Relaxed structures from a DFT study of Sn at the Σ11 (332)[1-10] symmetric tilt grain boundary in bcc Mo

They can include metastable forms and reference structures, such as a clean host or a free molecule. Learned potentials proposed many of the starting structures, and made any amorphous part.

A periodic cell (Mo151Sn), relaxed in r2SCAN with the first 24 atoms held:
152
Lattice="8.9117 5.225 0 -8.9117 5.225 0 0 0 25.9668" pbc="T T T"
Mo 0 1.098 0.653
Mo -4.456 6.323 0.653
Mo 0 6.323 0.653
Mo 4.456 6.323 0.653
Mo -6.684 4.911 0.96
Mo -2.228 4.911 0.96
Mo 2.228 4.911 0.96
Mo 6.684 4.911 0.96
Mo -4.456 3.46 1.868
Mo 0 3.46 1.868
Mo 4.456 3.46 1.868
Mo 0 8.685 1.868
Mo 0 0.848 24.099
Mo -4.456 6.073 24.099
Mo 0 6.073 24.099
Mo 4.456 6.073 24.099
Mo -2.228 2.299 25.007
Mo 2.228 2.299 25.007
Mo -2.228 7.524 25.007
Mo 2.228 7.524 25.007
Mo -4.456 3.711 25.314
Mo 0 3.711 25.314
Mo 4.456 3.711 25.314
Mo 0 8.936 25.314
Mo -2.229 2.031 2.45
Mo 2.227 2.031 2.452
Mo -2.229 7.253 2.451
Mo 2.227 7.255 2.454
Mo 0.001 0.587 3.146
Mo -4.456 5.811 3.146
Mo 0.001 5.812 3.147
Mo 4.455 5.811 3.145
Mo -6.683 4.403 3.779
Mo -2.228 4.401 3.782
Mo 2.227 4.402 3.78
Mo 6.685 4.403 3.779
Mo -4.454 2.97 4.489
Mo -0.002 2.97 4.488
Mo 4.459 2.972 4.49
Mo -0.004 8.197 4.49
Mo -2.226 1.545 5.133
Mo 2.229 1.549 5.136
Mo -2.226 6.772 5.137
Mo 2.232 6.774 5.136
Mo 0.004 0.119 5.813
Mo -4.457 5.344 5.813
Mo 0.003 5.344 5.815
Mo 4.456 5.344 5.813
Mo -2.225 3.921 6.489
Mo 2.226 3.916 6.481
Mo -2.226 9.142 6.49
Mo 2.233 9.139 6.481
Mo -0.002 2.493 7.156
Mo -4.455 7.715 7.152
Mo 0.007 7.714 7.151
Mo 4.465 7.718 7.157
Mo -6.68 6.286 7.839
Mo -2.227 6.283 7.831
Mo 2.229 6.287 7.84
Mo 6.687 6.288 7.834
Mo -4.456 4.865 8.485
Mo 0.008 4.864 8.487
Mo 4.449 4.867 8.469
Mo 0.015 10.091 8.469
Mo -2.223 3.437 9.194
Mo 2.218 3.422 9.182
Mo 2.247 8.648 9.182
Mo -2.224 8.67 9.16
Mo -0.004 2.03 9.828
Mo -4.448 7.245 9.809
Mo -0.001 7.245 9.808
Mo 4.468 7.254 9.826
Mo -6.687 5.799 10.525
Mo -2.223 5.803 10.534
Mo 2.241 5.799 10.526
Mo 6.689 5.793 10.508
Mo -4.447 4.38 11.108
Mo 0.001 4.38 11.107
Mo 4.415 4.383 11.07
Mo 0.05 9.608 11.07
Mo -2.225 2.934 12.027
Mo 2.198 2.895 12.006
Mo 2.264 8.121 12
Sn -2.224 8.273 12.226
Mo -0.027 1.514 12.331
Mo -4.525 6.731 12.344
Mo 0.075 6.731 12.343
Mo 4.489 6.74 12.33
Mo -4.469 4.137 13.631
Mo 0.013 4.139 13.63
Mo 4.43 4.137 13.643
Mo 0.03 9.361 13.645
Mo -2.228 5.527 13.962
Mo -6.689 5.56 13.963
Mo 2.237 5.559 13.965
Mo 6.686 5.586 14.026
Mo 0.012 1.779 14.854
Mo -4.448 6.986 14.884
Mo -0.009 6.985 14.883
Mo 4.445 7.003 14.854
Mo -2.227 3.211 15.428
Mo 2.232 3.199 15.449
Mo 2.226 8.421 15.449
Mo -2.227 8.431 15.478
Mo -4.459 4.638 16.142
Mo 0.005 4.637 16.141
Mo 4.448 4.642 16.149
Mo 0.01 9.866 16.148
Mo -2.229 6.045 16.787
Mo -6.683 6.052 16.781
Mo 2.226 6.052 16.781
Mo 6.683 6.057 16.773
Mo -0.002 2.257 17.48
Mo -4.458 7.479 17.491
Mo 0.005 7.478 17.491
Mo 4.46 7.483 17.481
Mo -2.228 3.68 18.131
Mo 2.226 3.68 18.137
Mo -2.228 8.903 18.124
Mo 2.229 8.905 18.137
Mo -4.456 5.106 18.812
Mo 0 5.106 18.812
Mo 4.457 5.109 18.81
Mo 0.001 10.334 18.81
Mo -2.228 1.307 19.482
Mo 2.227 1.308 19.483
Mo -2.228 6.531 19.486
Mo 2.229 6.533 19.483
Mo -4.455 2.733 20.154
Mo -0.002 2.733 20.154
Mo 4.457 2.734 20.154
Mo -0.002 7.96 20.154
Mo -6.684 4.162 20.831
Mo -2.228 4.162 20.831
Mo 2.228 4.162 20.831
Mo 6.684 4.162 20.832
Mo -0.001 0.359 21.479
Mo -4.458 5.584 21.479
Mo 0 5.584 21.479
Mo 4.454 5.584 21.479
Mo -2.227 1.791 22.186
Mo 2.228 1.79 22.186
Mo -2.227 7.015 22.188
Mo 2.229 7.016 22.186
Mo -4.456 3.2 22.821
Mo -0.001 3.199 22.821
Mo 4.454 3.199 22.822
Mo 0 8.423 22.822
Mo -6.685 4.644 23.518
Mo -2.228 4.645 23.517
Mo 2.228 4.644 23.518
Mo 6.683 4.645 23.515

A periodic cell (Mo151Sn), relaxed in r2SCAN with the first 24 atoms held:
152
Lattice="8.9117 5.225 0 -8.9117 5.225 0 0 0 25.9668" pbc="T T T"
Mo 0 1.098 0.653
Mo -4.456 6.323 0.653
Mo 0 6.323 0.653
Mo 4.456 6.323 0.653
Mo -6.684 4.911 0.96
Mo -2.228 4.911 0.96
Mo 2.228 4.911 0.96
Mo 6.684 4.911 0.96
Mo -4.456 3.46 1.868
Mo 0 3.46 1.868
Mo 4.456 3.46 1.868
Mo 0 8.685 1.868
Mo 0 0.848 24.099
Mo -4.456 6.073 24.099
Mo 0 6.073 24.099
Mo 4.456 6.073 24.099
Mo -2.228 2.299 25.007
Mo 2.228 2.299 25.007
Mo -2.228 7.524 25.007
Mo 2.228 7.524 25.007
Mo -4.456 3.711 25.314
Mo 0 3.711 25.314
Mo 4.456 3.711 25.314
Mo 0 8.936 25.314
Mo -2.228 7.245 2.441
Mo 2.227 7.245 2.449
Mo -2.229 2.021 2.454
Mo 2.227 2.019 2.45
Mo -0.001 0.576 3.148
Mo 4.456 5.8 3.148
Mo -4.454 5.803 3.152
Mo -0.004 5.802 3.153
Mo -6.684 4.387 3.782
Mo -2.228 4.387 3.785
Mo 2.229 4.387 3.782
Mo 6.684 4.384 3.781
Mo -4.458 2.955 4.49
Mo -0.001 2.954 4.491
Mo 4.456 2.952 4.489
Mo -0.002 8.177 4.488
Mo -2.226 1.526 5.143
Mo 2.225 1.525 5.137
Mo 2.233 6.75 5.136
Mo -2.226 6.75 5.144
Mo -0.005 0.097 5.814
Mo -4.457 5.317 5.815
Mo 0.003 5.318 5.815
Mo 4.463 5.322 5.815
Mo -2.228 3.889 6.485
Mo 2.221 3.89 6.492
Mo -2.227 9.112 6.488
Mo 2.236 9.114 6.492
Mo -4.46 7.689 7.141
Mo 0.01 7.689 7.142
Mo 0 2.459 7.16
Mo 4.461 7.683 7.159
Mo -6.693 6.243 7.83
Mo 2.241 6.243 7.83
Mo -2.228 6.257 7.825
Mo 6.686 6.253 7.849
Mo -4.438 4.83 8.485
Mo -0.014 4.832 8.485
Mo 4.467 4.833 8.481
Mo -0.004 10.059 8.481
Mo -2.226 3.36 9.218
Mo 2.238 3.378 9.173
Mo -2.224 8.619 9.193
Mo 2.226 8.604 9.173
Mo 0.003 1.971 9.832
Mo -4.501 7.222 9.784
Mo 0.048 7.224 9.786
Mo 4.458 7.195 9.832
Mo -6.696 5.747 10.521
Mo 2.247 5.747 10.521
Mo 6.688 5.73 10.58
Sn -2.225 5.81 10.76
Mo -4.539 4.277 11.092
Mo 0.093 4.277 11.091
Mo 4.453 4.315 11.064
Mo 0.011 9.541 11.063
Mo -2.224 2.867 12.107
Mo 2.243 2.878 12.076
Mo 2.221 8.103 12.083
Mo 0.011 1.469 12.34
Mo -4.471 6.697 12.31
Mo 0.021 6.696 12.311
Mo 4.451 6.695 12.34
Mo -2.224 8.118 12.663
Mo -4.439 4.169 13.636
Mo -0.015 4.171 13.637
Mo 4.472 4.186 13.605
Mo -0.011 9.412 13.603
Mo -6.676 5.594 14.002
Mo 2.225 5.59 13.998
Mo 6.686 5.661 14.026
Mo -2.225 5.614 14.076
Mo 0.008 1.825 14.842
Mo 0.015 7.05 14.825
Mo -4.468 7.05 14.826
Mo 4.451 7.051 14.842
Mo 2.233 3.241 15.432
Mo 2.226 8.466 15.434
Mo -2.227 3.237 15.462
Mo -2.225 8.467 15.458
Mo -4.459 4.678 16.145
Mo 0.009 4.678 16.144
Mo 4.457 4.679 16.141
Mo 0.003 9.903 16.141
Mo -6.684 6.086 16.781
Mo -2.226 6.083 16.771
Mo 2.23 6.086 16.78
Mo 6.685 6.088 16.785
Mo 0.006 2.29 17.48
Mo -4.454 7.518 17.478
Mo 0.003 7.517 17.478
Mo 4.455 7.514 17.481
Mo -2.227 3.709 18.14
Mo 2.231 3.712 18.134
Mo -2.227 8.934 18.138
Mo 2.228 8.937 18.134
Mo -4.451 5.135 18.811
Mo -0.001 5.135 18.811
Mo 4.457 5.135 18.812
Mo 0.002 10.36 18.812
Mo -2.227 1.336 19.482
Mo 2.229 1.334 19.481
Mo -2.227 6.559 19.485
Mo 2.228 6.558 19.482
Mo -4.457 2.754 20.153
Mo 0.001 2.754 20.153
Mo 4.454 2.754 20.151
Mo 0.003 7.98 20.152
Mo -6.683 4.18 20.829
Mo -2.227 4.182 20.834
Mo 2.23 4.181 20.829
Mo 6.685 4.181 20.83
Mo -0.001 0.374 21.478
Mo -4.458 5.598 21.477
Mo 0 5.598 21.478
Mo 4.455 5.599 21.479
Mo -2.227 1.804 22.186
Mo 2.229 1.802 22.185
Mo -2.227 7.03 22.185
Mo 2.228 7.028 22.186
Mo -4.458 3.208 22.821
Mo 0.001 3.208 22.821
Mo 4.455 3.208 22.821
Mo 0 8.432 22.821
Mo -6.685 4.652 23.516
Mo -2.229 4.652 23.515
Mo 2.228 4.651 23.516
Mo 6.683 4.652 23.518

A periodic cell (Mo151Sn), relaxed in r2SCAN with the first 24 atoms held:
152
Lattice="8.9117 5.225 0 -8.9117 5.225 0 0 0 25.9668" pbc="T T T"
Mo 0 1.098 0.653
Mo -4.456 6.323 0.653
Mo 0 6.323 0.653
Mo 4.456 6.323 0.653
Mo -6.684 4.911 0.96
Mo -2.228 4.911 0.96
Mo 2.228 4.911 0.96
Mo 6.684 4.911 0.96
Mo -4.456 3.46 1.868
Mo 0 3.46 1.868
Mo 4.456 3.46 1.868
Mo 0 8.685 1.868
Mo 0 0.848 24.099
Mo -4.456 6.073 24.099
Mo 0 6.073 24.099
Mo 4.456 6.073 24.099
Mo -2.228 2.299 25.007
Mo 2.228 2.299 25.007
Mo -2.228 7.524 25.007
Mo 2.228 7.524 25.007
Mo -4.456 3.711 25.314
Mo 0 3.711 25.314
Mo 4.456 3.711 25.314
Mo 0 8.936 25.314
Mo -2.228 2.031 2.449
Mo 2.226 2.03 2.444
Mo -2.228 7.255 2.443
Mo 2.227 7.256 2.449
Mo 0.001 0.589 3.145
Mo -4.456 5.812 3.144
Mo 0 5.813 3.145
Mo 4.456 5.814 3.142
Mo -6.685 4.406 3.776
Mo -2.227 4.406 3.778
Mo 2.227 4.406 3.778
Mo 6.685 4.406 3.779
Mo -4.456 2.973 4.487
Mo 0 2.972 4.483
Mo 4.456 2.974 4.475
Mo -0.001 8.198 4.484
Mo -2.226 1.552 5.132
Mo 2.232 1.553 5.136
Mo -2.227 6.777 5.134
Mo 2.231 6.776 5.132
Mo 0.002 0.123 5.812
Mo -4.456 5.345 5.808
Mo 0.002 5.348 5.814
Mo 4.456 5.344 5.811
Mo -6.685 3.922 6.477
Mo -2.221 3.923 6.478
Mo 2.228 3.921 6.479
Mo 6.688 3.922 6.481
Mo -4.451 7.725 7.141
Mo 0.004 2.495 7.152
Mo 0.002 7.72 7.15
Mo 4.46 7.717 7.152
Mo -6.685 6.291 7.831
Mo -2.223 6.291 7.83
Mo 2.233 6.298 7.827
Mo 6.685 6.298 7.825
Mo -4.452 4.865 8.453
Mo -0.004 4.874 8.487
Mo 4.46 4.864 8.481
Mo 0.014 10.097 8.488
Mo -2.218 3.437 9.173
Mo 2.223 3.451 9.178
Mo -2.213 8.675 9.177
Mo 2.225 8.661 9.171
Mo -4.452 7.259 9.736
Mo -0.005 2.026 9.819
Mo 4.462 7.232 9.814
Mo 0.011 7.25 9.82
Mo -6.657 5.83 10.536
Mo -2.242 5.828 10.535
Mo 2.23 5.821 10.514
Mo 6.693 5.819 10.512
Mo -4.454 4.304 11.053
Mo -0.012 4.398 11.107
Mo 4.463 4.393 11.132
Mo 0.024 9.623 11.105
Mo -2.223 2.939 12.007
Mo 2.125 3.017 11.969
Mo -2.117 8.243 11.974
Mo 2.231 8.162 12.001
Mo -0.009 1.537 12.337
Mo 4.46 6.749 12.332
Mo 0.016 6.763 12.337
Sn -4.45 6.713 12.366
Mo -4.456 4.121 13.642
Mo -0.015 4.137 13.637
Mo 4.453 4.102 13.65
Mo 0.017 9.364 13.636
Mo -6.712 5.536 13.987
Mo -2.195 5.538 13.99
Mo 2.246 5.522 13.951
Mo 6.67 5.522 13.95
Mo -0.005 1.762 14.867
Mo 0.005 6.988 14.865
Mo 4.458 6.978 14.854
Mo -4.455 6.969 14.983
Mo -2.232 3.186 15.447
Mo 2.217 3.185 15.447
Mo -2.215 8.412 15.444
Mo 2.234 8.413 15.447
Mo 0.004 4.633 16.144
Mo 4.457 4.633 16.144
Mo -0.002 9.859 16.144
Mo -4.455 4.622 16.164
Mo -6.693 6.034 16.793
Mo -2.217 6.033 16.793
Mo 2.231 6.041 16.775
Mo 6.68 6.041 16.777
Mo 0 2.249 17.487
Mo -4.454 7.486 17.518
Mo 0.002 7.475 17.487
Mo 4.457 7.472 17.484
Mo -2.225 3.672 18.137
Mo 2.225 3.673 18.138
Mo -2.225 8.898 18.137
Mo 2.225 8.896 18.137
Mo -4.455 5.097 18.821
Mo 0.003 5.101 18.816
Mo 4.456 5.104 18.813
Mo -0.001 10.326 18.817
Mo -6.686 6.528 19.488
Mo -2.226 6.527 19.488
Mo 2.228 6.526 19.484
Mo 6.684 6.527 19.484
Mo -4.455 2.729 20.157
Mo -0.001 2.73 20.158
Mo 4.455 2.73 20.164
Mo 0 7.955 20.157
Mo -6.684 4.157 20.834
Mo -2.227 4.158 20.834
Mo 2.228 4.16 20.836
Mo 6.685 4.159 20.835
Mo -0.002 0.357 21.481
Mo -4.457 5.58 21.482
Mo 0 5.582 21.481
Mo 4.455 5.583 21.482
Mo -2.227 1.789 22.188
Mo 2.227 1.787 22.189
Mo -2.225 7.013 22.19
Mo 2.228 7.013 22.188
Mo -4.456 3.197 22.823
Mo -0.001 3.198 22.823
Mo 4.456 3.198 22.823
Mo -0.001 8.423 22.823
Mo -6.685 4.643 23.517
Mo -2.227 4.643 23.517
Mo 2.227 4.643 23.517
Mo 6.683 4.643 23.518

A periodic cell (Mo151Sn), relaxed in r2SCAN with the first 24 atoms held:
152
Lattice="8.9117 5.225 0 -8.9117 5.225 0 0 0 25.9668" pbc="T T T"
Mo 0 1.098 0.653
Mo -4.456 6.323 0.653
Mo 0 6.323 0.653
Mo 4.456 6.323 0.653
Mo -6.684 4.911 0.96
Mo -2.228 4.911 0.96
Mo 2.228 4.911 0.96
Mo 6.684 4.911 0.96
Mo -4.456 3.46 1.868
Mo 0 3.46 1.868
Mo 4.456 3.46 1.868
Mo 0 8.685 1.868
Mo 0 0.848 24.099
Mo -4.456 6.073 24.099
Mo 0 6.073 24.099
Mo 4.456 6.073 24.099
Mo -2.228 2.299 25.007
Mo 2.228 2.299 25.007
Mo -2.228 7.524 25.007
Mo 2.228 7.524 25.007
Mo -4.456 3.711 25.314
Mo 0 3.711 25.314
Mo 4.456 3.711 25.314
Mo 0 8.936 25.314
Mo -2.229 2.002 2.45
Mo 2.227 2.005 2.446
Mo 2.228 7.229 2.447
Mo -2.229 7.232 2.45
Mo 0.002 0.559 3.152
Mo -4.459 5.787 3.152
Mo 0.001 5.786 3.152
Mo 4.452 5.784 3.153
Mo -6.682 4.361 3.783
Mo -2.227 4.366 3.789
Mo 2.226 4.362 3.784
Mo 6.685 4.363 3.787
Mo -4.455 2.929 4.489
Mo -0.004 2.929 4.488
Mo 4.453 2.923 4.487
Mo 0 8.148 4.487
Mo -2.227 1.492 5.136
Mo -2.228 6.71 5.138
Mo 2.235 1.491 5.152
Mo 2.222 6.716 5.153
Mo 0.003 0.06 5.803
Mo -4.46 5.278 5.82
Mo 0.004 5.279 5.821
Mo 4.452 5.284 5.802
Mo -2.228 3.839 6.494
Mo 2.224 3.838 6.483
Mo -2.229 9.072 6.475
Mo 2.23 9.062 6.484
Mo -0.004 2.417 7.152
Mo -4.437 7.641 7.159
Mo -0.019 7.642 7.158
Mo 4.463 7.641 7.153
Mo -6.701 6.186 7.836
Mo 2.244 6.183 7.837
Mo 6.683 6.195 7.843
Mo -2.23 6.147 7.859
Mo -4.47 4.759 8.487
Mo 0.015 4.76 8.488
Mo 4.423 4.793 8.468
Mo 0.032 10.019 8.47
Mo -2.228 3.334 9.219
Mo 2.219 3.315 9.189
Mo 2.237 8.541 9.186
Sn -2.228 8.517 9.376
Mo 0.01 1.899 9.791
Mo -4.565 7.061 9.803
Mo 0.109 7.061 9.803
Mo 4.444 7.123 9.79
Mo -6.697 5.63 10.669
Mo -2.229 5.604 10.653
Mo 2.241 5.631 10.67
Mo 6.682 5.77 10.676
Mo -4.472 4.186 11.019
Mo 0.016 4.187 11.019
Mo 4.478 4.213 10.997
Mo -0.02 9.439 10.998
Mo 0.002 1.479 12.297
Mo -4.427 6.704 12.306
Mo -0.024 6.703 12.309
Mo 4.459 6.704 12.296
Mo -2.222 2.883 12.573
Mo 2.239 2.855 12.557
Mo 2.226 8.079 12.556
Mo -2.221 8.113 12.673
Mo -4.451 4.286 13.55
Mo 0.009 4.284 13.55
Mo 4.453 4.282 13.542
Mo 0.015 9.507 13.542
Mo -6.67 5.708 14.087
Mo -2.222 5.707 14.109
Mo 2.227 5.709 14.086
Mo 6.691 5.718 14.091
Mo 0.007 1.919 14.8
Mo -4.458 7.145 14.805
Mo 0.013 7.144 14.806
Mo 4.46 7.145 14.799
Mo -2.222 3.316 15.442
Mo 2.232 3.317 15.439
Mo -2.222 8.545 15.437
Mo 2.235 8.542 15.439
Mo -4.45 4.742 16.143
Mo 0.006 4.742 16.143
Mo 4.46 4.747 16.14
Mo 0.007 9.972 16.14
Mo -6.68 6.154 16.788
Mo -2.224 6.155 16.788
Mo 2.233 6.154 16.789
Mo 6.688 6.157 16.786
Mo 0.006 2.353 17.471
Mo -4.451 7.578 17.473
Mo 0.004 7.578 17.472
Mo 4.459 7.578 17.471
Mo -2.224 3.766 18.139
Mo 2.232 3.766 18.136
Mo -2.224 8.991 18.137
Mo 2.232 8.991 18.136
Mo -4.453 5.186 18.812
Mo 0.003 5.186 18.812
Mo 4.46 5.186 18.811
Mo 0.003 10.411 18.812
Mo -2.226 1.381 19.484
Mo 2.23 1.38 19.485
Mo -2.226 6.607 19.487
Mo 2.231 6.606 19.485
Mo 4.456 2.793 20.149
Mo 0.002 8.017 20.15
Mo -4.454 2.793 20.151
Mo 0.002 2.793 20.15
Mo -6.683 4.216 20.831
Mo -2.226 4.215 20.832
Mo 2.23 4.216 20.831
Mo 6.686 4.216 20.831
Mo 0 0.401 21.479
Mo -4.456 5.626 21.48
Mo 0.001 5.626 21.48
Mo 4.455 5.626 21.479
Mo -2.227 1.827 22.184
Mo 2.229 1.827 22.184
Mo -2.227 7.052 22.183
Mo 2.229 7.052 22.185
Mo -4.456 3.223 22.821
Mo 0 3.224 22.821
Mo 4.457 3.224 22.821
Mo -0.001 8.449 22.822
Mo -6.684 4.664 23.515
Mo -2.228 4.664 23.515
Mo 2.227 4.663 23.516
Mo 6.683 4.664 23.516

A periodic cell (Mo151Sn), relaxed in r2SCAN with the first 24 atoms held:
152
Lattice="8.9117 5.225 0 -8.9117 5.225 0 0 0 25.9668" pbc="T T T"
Mo 0 1.098 0.653
Mo -4.456 6.323 0.653
Mo 0 6.323 0.653
Mo 4.456 6.323 0.653
Mo -6.684 4.911 0.96
Mo -2.228 4.911 0.96
Mo 2.228 4.911 0.96
Mo 6.684 4.911 0.96
Mo -4.456 3.46 1.868
Mo 0 3.46 1.868
Mo 4.456 3.46 1.868
Mo 0 8.685 1.868
Mo 0 0.848 24.099
Mo -4.456 6.073 24.099
Mo 0 6.073 24.099
Mo 4.456 6.073 24.099
Mo -2.228 2.299 25.007
Mo 2.228 2.299 25.007
Mo -2.228 7.524 25.007
Mo 2.228 7.524 25.007
Mo -4.456 3.711 25.314
Mo 0 3.711 25.314
Mo 4.456 3.711 25.314
Mo 0 8.936 25.314
Mo -2.228 2.017 2.45
Mo 2.226 2.014 2.443
Mo -2.228 7.239 2.446
Mo 2.226 7.241 2.449
Mo 0 0.569 3.147
Mo -4.456 5.795 3.148
Mo 0 5.794 3.146
Mo 4.456 5.797 3.142
Mo -6.683 4.378 3.779
Mo -2.227 4.379 3.78
Mo 2.23 4.381 3.783
Mo 6.683 4.38 3.781
Mo -4.458 2.939 4.488
Mo 0.001 2.942 4.488
Mo 4.454 2.941 4.484
Mo -0.001 8.167 4.489
Mo -2.223 1.51 5.138
Mo 2.223 1.513 5.135
Mo -2.22 6.739 5.137
Mo 2.225 6.735 5.137
Mo -0.004 0.076 5.811
Mo -4.455 5.297 5.81
Mo 0.004 5.302 5.814
Mo 4.457 5.305 5.806
Mo -2.227 3.876 6.482
Mo 2.223 3.87 6.486
Mo -2.223 9.094 6.486
Mo 2.229 9.101 6.484
Mo -4.455 7.655 7.122
Mo 0.007 2.443 7.165
Mo -0.003 7.67 7.166
Mo 4.457 7.657 7.153
Mo -6.702 6.224 7.824
Mo -2.21 6.224 7.825
Mo 2.219 6.241 7.84
Mo 6.695 6.241 7.841
Mo 4.457 4.819 8.399
Mo -4.453 4.774 8.469
Mo -0.003 4.806 8.486
Mo 0.005 10.03 8.486
Mo -2.223 3.372 9.184
Mo 2.242 3.379 9.207
Mo -2.239 8.601 9.206
Mo 2.227 8.598 9.186
Mo -4.458 7.062 9.705
Mo 0.013 1.961 9.821
Mo -0.01 7.185 9.822
Mo 4.458 7.18 9.842
Mo -6.689 5.716 10.563
Mo -2.22 5.717 10.568
Mo 2.177 5.773 10.564
Mo 6.738 5.774 10.563
Sn 4.459 4.181 11.041
Mo -4.454 4.271 11.059
Mo -0.014 4.278 11.066
Mo 0.016 9.504 11.065
Mo -2.238 2.862 12.146
Mo 2.25 8.086 12.148
Mo 0.005 1.46 12.326
Mo -4.451 6.697 12.27
Mo 0.002 6.683 12.325
Mo 4.457 6.694 12.344
Mo 2.191 2.836 12.594
Mo -2.178 8.062 12.6
Mo -4.447 4.239 13.595
Mo 0.025 4.215 13.608
Mo -0.007 9.44 13.606
Mo 4.465 4.212 13.668
Mo -6.677 5.635 14.045
Mo -2.22 5.633 14.045
Mo 2.225 5.669 14.074
Mo 6.703 5.671 14.07
Mo 0.01 1.867 14.83
Mo -4.448 7.09 14.818
Mo 0.004 7.092 14.828
Mo 4.463 7.109 14.821
Mo -2.219 3.276 15.443
Mo 2.233 8.501 15.443
Mo 2.241 3.262 15.468
Mo -2.224 8.486 15.468
Mo -4.449 4.714 16.138
Mo 0.006 4.707 16.151
Mo 4.462 4.717 16.171
Mo 0.007 9.932 16.15
Mo -6.677 6.113 16.788
Mo -2.223 6.113 16.787
Mo 2.234 6.119 16.791
Mo 6.689 6.119 16.79
Mo 0.008 2.317 17.486
Mo -4.449 7.541 17.486
Mo 0.005 7.542 17.485
Mo 4.462 7.546 17.481
Mo -2.223 3.735 18.14
Mo 2.233 3.737 18.144
Mo -2.223 8.961 18.144
Mo 2.233 8.96 18.14
Mo -4.45 5.155 18.816
Mo 0.004 5.156 18.818
Mo 4.46 5.159 18.824
Mo 0.005 10.382 18.817
Mo -2.225 1.357 19.488
Mo 2.231 1.352 19.488
Mo -2.224 6.577 19.489
Mo 2.231 6.582 19.49
Mo -4.453 2.776 20.155
Mo 0 2.772 20.155
Mo 4.459 2.77 20.156
Mo 0.005 7.997 20.156
Mo -6.681 4.197 20.836
Mo -2.226 4.197 20.835
Mo 2.23 4.196 20.836
Mo 6.687 4.196 20.836
Mo 0.001 0.386 21.481
Mo -4.455 5.612 21.481
Mo 0 5.611 21.482
Mo 4.457 5.612 21.483
Mo -2.227 1.813 22.187
Mo 2.229 1.814 22.187
Mo -2.225 7.04 22.188
Mo 2.23 7.039 22.187
Mo -4.455 3.215 22.823
Mo 0 3.214 22.822
Mo 4.456 3.215 22.824
Mo 0.001 8.44 22.823
Mo -6.684 4.658 23.517
Mo -2.228 4.657 23.516
Mo 2.228 4.657 23.518
Mo 6.683 4.658 23.517
